Relaxed structures from a DFT study of the aqueous cleavage of the Si-Cl bond of Si(OSiH3)3-Cl (a cluster model of SiO2 with leftover Cl) by HF2⁻; 3 further explicit waters

They can include metastable forms and fragments. Learned potentials proposed many of the starting structures.

The reactants' complex (1 Cl, 2 F, 16 H, 6 O and 4 Si atoms, charge -1, singlet), relaxed in B3LYP-D4 in a continuum of water:
29
pbc="F F F"
Si 3.004 0.607 -0.839
O 1.357 0.48 -1.034
Si -0.026 1.307 -1.181
O -0.334 2.145 0.151
Si -1.391 2.757 1.267
O -1.191 0.282 -1.56
Si -2.667 -0.281 -2.035
Cl 0.203 2.658 -2.736
F -1.524 -0.39 1.823
F -1.741 -2.185 0.428
O 0.607 -2.417 -0.777
O 2.267 -2.407 1.407
O 1.086 -0.119 2.551
H 3.303 1.16 0.5
H 3.543 1.501 -1.889
H 3.56 -0.754 -0.981
H -1.387 4.232 1.114
H -0.924 2.404 2.622
H -2.755 2.242 1.014
H -3.626 -0.181 -0.915
H -2.518 -1.679 -2.489
H -3.139 0.56 -3.162
H 0.804 -1.51 -1.067
H 1.677 -2.49 0.615
H -0.29 -2.35 -0.363
H 2.079 -3.191 1.943
H 0.146 -0.199 2.282
H 1.517 -0.918 2.177
H -1.639 -1.261 1.134

The products' complex (1 Cl, 2 F, 16 H, 6 O and 4 Si atoms, charge -1, singlet), relaxed in B3LYP-D4 in a continuum of water:
29
pbc="F F F"
Si -0.84 -1.816 -0.631
O 0.123 -1.189 -1.829
Si 0.76 0.073 -2.587
O 2.289 0.355 -2.18
Si 3.534 0.193 -1.106
O -0.165 1.386 -2.528
Si -0.526 2.89 -1.955
Cl 0.751 1.127 0.803
F 0.807 -0.34 -4.147
F -2.602 -2.929 1.604
O -1.917 -1.139 3.08
O 0.811 -0.986 3.079
O -2.19 1.257 1.796
H 0.012 -2.195 0.51
H -1.868 -0.823 -0.268
H -1.475 -3.021 -1.214
H 4.726 -0.194 -1.901
H 3.246 -0.869 -0.119
H 3.802 1.485 -0.441
H -1.074 3.655 -3.102
H -1.558 2.801 -0.901
H 0.689 3.571 -1.457
H 0.87 -0.332 2.337
H -2.314 -2.172 2.227
H -2.11 -0.273 2.633
H 1.189 -1.801 2.714
H -0.926 -1.155 3.142
H -2.769 1.169 1.023
H -1.274 1.271 1.419

An intermediate (1 Cl, 2 F, 16 H, 6 O and 4 Si atoms, charge -1, singlet), relaxed in B3LYP-D4 in a continuum of water:
29
pbc="F F F"
Si -0.709 -2.738 -0.103
O 0.249 -1.406 -0.238
Si 0.602 -0.116 -1.176
O 1.723 -0.224 -2.368
Si 3.343 0.058 -2.509
O -0.295 1.265 -1.012
Si 0.06 2.776 -0.424
Cl -1.035 -0.851 -2.755
F 1.774 0.449 -0.028
F -2.637 -1.989 3.291
O -1.821 0.138 2.468
O 0.911 0.148 2.568
O -2.881 0.658 -0.001
H -0.443 -3.705 -1.193
H -0.342 -3.369 1.188
H -2.145 -2.388 -0.072
H 3.713 -0.264 -3.907
H 4.116 -0.808 -1.587
H 3.661 1.48 -2.235
H -1.079 3.644 -0.799
H 0.196 2.759 1.05
H 1.305 3.29 -1.041
H 1.286 0.221 1.666
H -2.286 -1.108 2.927
H -2.161 0.338 1.56
H 1.195 -0.724 2.883
H -0.83 0.151 2.428
H -3.373 1.493 -0.014
H -2.099 0.818 -0.568
